Relaxed structures from a DFT study of the gas-phase reaction MoOF4 + Si(OH)(OSiH3)3 → MoO(OSi(OSiH3)3)F3 + HF; second reactant: a molecular model of a lone silanol, surface modeled: silica

They can include metastable forms and fragments. Learned potentials proposed many of the starting structures.

The reactants' complex (4 F, 10 H, 1 Mo, 5 O and 4 Si atoms, singlet), relaxed in ωB97X-D3(BJ):
24
pbc="F F F"
Mo -0.154 -1.328 -2.684
F 1.272 -0.488 -1.838
F -1.899 -1.905 -2.867
F 0.152 -2.78 -1.585
F -0.705 0.35 -3.225
O 0.535 -1.864 -4.066
O -1.146 -0.547 -0.689
H -2.046 -0.86 -0.539
Si -0.386 0.167 0.617
O 0.182 1.591 0.151
Si 0.069 2.768 -1
H 1.056 2.51 -2.072
H 0.367 4.059 -0.336
H -1.307 2.793 -1.552
O -1.539 0.292 1.742
Si -1.564 0.156 3.389
H -2.779 0.851 3.875
H -0.349 0.786 3.963
H -1.614 -1.277 3.769
O 0.795 -0.776 1.157
Si 2.413 -1.059 0.97
H 2.614 -2.223 0.079
H 3.079 0.146 0.423
H 2.953 -1.361 2.318
